Relaxed structures: amorphous SiO2/HfO2 with an oxide layer of 75% Dy and 25% Te

Each slab has the added oxide between SiO2 below and HfO2 above. Learned potentials melted, quenched and relaxed it. DFT then relaxed only its middle, for up to 12 steps.

A slab (Dy6Hf24O109Si24Te2), relaxed in r2SCAN:
165
Lattice="10.5 0 0 0 10.5 0 0 0 29" pbc="T T F"
O 7.371 4.934 5.034
O 4.651 5.591 5.006
O 2.756 3.813 5.242
O 6.246 7.569 5.221
O 1.428 1.684 5.281
O 9.384 2.866 5.276
O 9.777 0.232 5.545
Si 6.162 5.963 5.523
O 4.251 1.66 5.708
Si 10.389 1.69 5.85
Si 3.29 5.213 5.825
O 2.093 6.323 5.837
O 6.211 10.37 5.847
Si 2.782 2.344 5.93
O 6.855 2.518 5.886
Si 8.045 3.649 5.862
O 8.3 8.687 5.994
O 0.492 8.458 6.184
Si 6.706 8.83 6.167
Si 5.757 1.38 6.321
Si 9.676 9.382 6.429
Si 1.117 7.121 6.876
O 6.214 5.723 7.129
O 8.59 4.231 7.302
O 3.717 4.89 7.355
O 10.267 6.33 7.361
O 10.495 1.789 7.481
O 2.528 2.356 7.549
O 6.161 8.542 7.664
O 5.701 1.542 7.934
O 9.468 9.701 8
Si 9.78 4.975 8.128
O 2.06 7.514 8.147
O 0.676 4.146 8.166
Si 5.046 5.304 8.16
Si 1.121 2.605 8.323
Si 5.198 8.261 8.897
O 3.823 9.129 8.893
O 5.603 3.971 9
O 4.863 6.642 9.116
Si 2.383 8.533 9.349
Si 5.544 2.329 9.363
O 9.163 5.541 9.538
Si 10.032 9.633 9.489
O 1.185 9.687 9.549
O 1.502 2.37 9.859
O 6.107 8.811 10.062
O 4.167 2.087 10.181
O 9.862 8.15 10.188
O 9.202 0.229 10.344
O 6.78 1.601 10.256
O 3.163 4.475 10.697
Si 9.19 6.704 10.671
O 2.512 7.715 10.727
Si 2.821 2.905 10.774
Si 7.816 0.685 11.151
O 7.75 7.14 11.255
Si 6.635 8.348 11.506
Dy 3.967 6.087 11.912
O 10.199 6.317 11.866
O 7.321 9.804 11.9
Dy 0.986 8.186 12.159
O 2.373 2.478 12.255
O 5.453 7.705 12.331
O 8.332 1.622 12.371
O 2.115 9.882 12.852
O 6.545 3.39 13.172
O 2.47 6.955 13.271
Si 7.983 2.727 13.495
O 9.326 3.71 13.507
O 4.416 4.869 13.687
Dy 1.14 2.768 13.932
Te 9.422 5.691 13.994
Te 3.536 10.16 13.979
O 0.84 5.058 14.185
Si 5.694 4.205 14.346
O 0.22 7.438 14.361
Si 1.588 6.512 14.531
O 10.39 1.017 14.568
O 2.792 1.232 14.726
O 6.852 5.272 14.837
O 7.235 9.86 14.92
O 7.872 2.172 15.006
O 5.203 8.102 15.406
O 2.705 9.3 15.496
Hf 8.688 0.46 15.629
O 5.445 3.272 15.707
O 9.393 5.643 15.907
Si 6.566 8.787 15.933
Hf 1.268 0.378 15.979
O 2.223 6.626 15.985
O 1.171 2.474 16.246
O 7.776 7.729 16.24
O 10.159 9.647 16.216
Hf 7.369 5.788 16.66
Hf 3.811 7.574 16.785
Dy 9.989 7.679 17.142
Hf 6.377 2.564 17.294
O 6.176 9.51 17.32
O 8.021 1.155 17.448
O 5.53 6.18 17.366
O 7.712 3.994 17.652
O 1.106 0.567 17.96
O 3.567 9.097 18.062
Hf 0.987 2.715 18.191
O 1.031 4.695 18.161
O 8.649 6.319 18.418
O 5.349 1.242 18.529
O 3.392 6.571 18.519
O 8.956 9.119 18.603
O 5.359 3.676 18.84
O 0.963 7.687 18.863
Hf 5.256 9.669 19.055
O 2.637 2.502 19.224
O 9.622 2.592 19.151
Hf 8.802 0.474 19.326
Hf 8.775 4.502 19.413
Hf 5.092 5.787 19.366
Hf 1.703 5.934 19.519
O 5.868 7.77 19.542
Dy 1.777 9.673 19.471
Hf 4.364 2.263 19.939
Dy 7.986 7.795 20.014
O 3.706 0.079 20.236
O 7.057 5.25 20.233
O 7.085 10.242 20.183
O 3.452 4.986 20.321
O 10.362 5.28 20.32
O 10.421 10.444 20.317
O 1.693 1.32 21.888
O 5.187 1.318 21.882
O 8.696 1.321 21.88
O 1.693 6.568 21.885
O 5.19 6.569 21.885
O 8.694 6.572 21.882
O 1.691 4.046 22.078
O 5.188 4.048 22.074
O 8.69 4.05 22.075
O 1.694 9.295 22.076
O 5.189 9.297 22.08
O 8.693 9.301 22.076
Hf 3.44 5.167 22.369
Hf 6.94 5.166 22.368
Hf 10.44 5.166 22.368
Hf 3.441 10.416 22.374
Hf 6.941 10.415 22.367
Hf 10.444 10.417 22.369
Hf 1.69 2.582 23.47
Hf 5.189 2.581 23.463
Hf 8.691 2.58 23.463
Hf 1.691 7.831 23.468
Hf 5.191 7.83 23.468
Hf 8.692 7.833 23.465
O 3.442 1.293 23.842
O 6.942 1.291 23.833
O 10.441 1.292 23.84
O 3.44 6.541 23.84
O 6.942 6.542 23.837
O 10.441 6.543 23.836
O 3.441 3.734 23.896
O 6.938 3.731 23.889
O 10.438 3.733 23.893
O 3.439 8.983 23.9
O 6.941 8.982 23.893
O 10.441 8.984 23.894

A slab (Dy6Hf24O109Si24Te2), relaxed in r2SCAN:
165
Lattice="10.5 0 0 0 10.5 0 0 0 30" pbc="T T F"
O 0.847 8.879 5.455
O 0.932 1.259 5.671
O 0.265 6.257 5.782
O 2.784 7.264 5.798
Si 1.23 7.497 6.226
Si 0.783 10.255 6.306
O 1.045 3.868 6.376
O 8.918 4.305 6.444
O 5.348 8.243 6.408
O 4.71 5.647 6.535
Si 10.377 4.962 6.689
Si 4.135 7.156 6.654
Si 1.398 2.364 6.8
O 9.794 10.191 6.903
O 8.168 1.87 7.026
O 2.973 2.084 7.102
O 4.761 0.127 7.192
O 6.418 3.913 7.223
O 2.071 10.156 7.325
Si 7.937 3.423 7.399
O 7.31 9.97 7.408
Si 5.804 9.42 7.476
Si 8.584 0.428 7.65
Si 3.33 0.616 7.731
Si 5.347 4.935 7.851
O 1.03 7.616 7.855
O 0.608 2.029 8.181
O 3.703 7.353 8.213
O 10.328 5.417 8.251
O 4.253 4.157 8.76
O 5.888 6.121 8.873
O 8.192 3.64 8.973
Si 0.256 6.779 9.02
O 5.713 8.797 8.979
O 9.165 0.664 9.172
O 3.46 0.611 9.339
Si 4.938 7.411 9.27
Si 10.46 1.531 9.58
O 9.33 7.438 9.568
O 5.357 2.293 10.332
Si 4.252 3.542 10.273
O 1.007 7.226 10.421
O 1.088 0.792 10.462
O 2.764 2.835 10.454
Si 8.548 3.58 10.523
Si 2.647 1.226 10.581
O 9.899 2.635 10.662
O 4.484 7.389 10.81
O 7.319 0.415 10.907
Si 10.049 7.873 10.983
O 8.874 5.041 11.061
O 9.729 9.43 11.266
Si 6.427 1.687 11.382
O 4.375 4.53 11.494
O 7.498 2.913 11.573
Si 8.347 10.077 11.883
O 3.186 0.758 12.004
O 0.798 4.734 12.054
Si 9.894 5.406 12.279
O 7.503 8.778 12.314
O 9.819 7.026 12.354
Si 4.412 7.586 12.415
O 4.373 9.182 12.724
O 5.683 1.152 12.75
Dy 2.745 4.552 12.94
Si 4.316 0.258 13.043
O 8.786 0.563 13.092
O 3.19 6.794 13.115
O 5.764 7.106 13.21
Dy 10.201 2.351 13.362
O 1.821 2.634 13.622
O 9.345 4.583 13.582
Si 6.967 8.11 13.686
O 6.853 4.703 14.357
O 8.083 7.324 14.497
O 3.913 0.485 14.593
O 4.19 3.781 14.58
O 6.422 9.356 14.611
Si 8.358 4.336 14.893
Te 1.82 7.471 14.922
O 8.496 2.721 14.955
Dy 7.661 0.672 15.142
O 1.654 5.611 15.116
O 0.323 1.365 15.236
Te 5.266 5.09 15.313
Hf 2.361 1.793 15.376
O 3.375 7.825 15.879
O 9.023 5.115 16.125
Dy 4.862 9.403 16.198
O 9.044 9.961 16.245
Dy 8.693 7.66 16.45
O 0.636 7.756 16.503
O 2.054 0.237 16.75
O 2.091 3.17 16.68
O 6.154 0.672 16.779
O 5.919 4.135 16.77
Hf 0.13 0.501 17.065
Dy 0.584 4.545 17.121
O 6.532 7.874 17.078
O 10.054 2.219 18.093
O 9.674 6.441 18.288
O 1.784 5.862 18.424
O 4.92 9.491 18.544
O 10.356 9.456 18.518
O 4.574 2.431 18.574
O 4.579 5.951 18.561
Hf 0.831 7.615 18.567
Hf 6.017 0.933 18.722
Hf 5.746 4.162 18.756
Hf 5.998 7.465 18.933
O 7.148 2.756 19.18
O 7.061 5.643 19.262
O 7.845 0.378 19.356
Hf 9.045 2.339 19.811
O 2.408 7.914 19.807
O 7.721 8.012 19.849
O 2.399 0.633 19.889
Hf 3.167 5.798 19.988
Hf 3.289 2.388 20.133
O 2.215 4.021 20.125
Hf 8.822 6.099 20.05
Hf 9.094 9.526 20.088
Hf 3.573 9.556 20.115
O 9.63 4.235 20.349
O 4.735 4.243 20.548
O 10.214 7.672 20.517
O 4.934 0.716 20.561
O 10.054 0.772 20.62
O 4.849 7.787 20.594
O 3.637 2.49 22.187
O 8.884 2.488 22.184
O 3.632 5.982 22.189
O 8.881 5.982 22.191
O 3.635 9.481 22.191
O 8.883 9.479 22.189
O 0.909 2.485 22.384
O 6.161 2.483 22.379
O 0.907 5.984 22.392
O 6.158 5.982 22.386
O 0.909 9.481 22.387
O 6.159 9.482 22.384
Hf 5.047 0.733 22.673
Hf 10.297 0.733 22.671
Hf 5.043 4.232 22.672
Hf 10.294 4.233 22.676
Hf 5.044 7.731 22.673
Hf 10.294 7.733 22.679
Hf 2.381 2.484 23.771
Hf 7.631 2.484 23.768
Hf 2.38 5.982 23.776
Hf 7.629 5.981 23.774
Hf 2.38 9.481 23.774
Hf 7.629 9.481 23.772
O 3.675 0.735 24.143
O 8.923 0.735 24.138
O 3.672 4.232 24.146
O 8.923 4.232 24.148
O 3.672 7.732 24.144
O 8.921 7.733 24.149
O 1.234 0.734 24.197
O 6.484 0.735 24.197
O 1.232 4.231 24.203
O 6.482 4.231 24.197
O 1.232 7.735 24.207
O 6.481 7.733 24.2
